Relaxed structures from a DFT study of gaseous SOF3; name: trifluorooxosulfur

They can include metastable forms and fragments. An ion may have rearranged or come apart. Learned potentials proposed many of the starting structures.

The neutral form of SOF3 (3 F, 1 O and 1 S atoms, doublet), relaxed in ωB97X-D3(BJ):
5
pbc="F F F"
S 0.055 0.103 -0.186
O 0.717 -1.07 -0.617
F 1.239 1.052 0.466
F -0.569 -0.121 1.221
F -1.44 0.035 -0.884

The cation of SOF3 (3 F, 1 O and 1 S atoms, charge +1, singlet), relaxed in ωB97X-D3(BJ):
5
pbc="F F F"
S 0.062 -0.097 -0.048
O 0.746 -1.169 -0.58
F 0.816 1.173 0.091
F -0.481 -0.266 1.323
F -1.143 0.358 -0.786

The anion of SOF3 (3 F, 1 O and 1 S atoms, charge -1, singlet), relaxed in ωB97X-D3(BJ):
5
pbc="F F F"
S -0.118 0.344 -0.035
O 0.615 -0.019 -1.219
F 1.316 0.916 0.916
F -0.088 -0.96 0.937
F -1.724 -0.281 -0.599
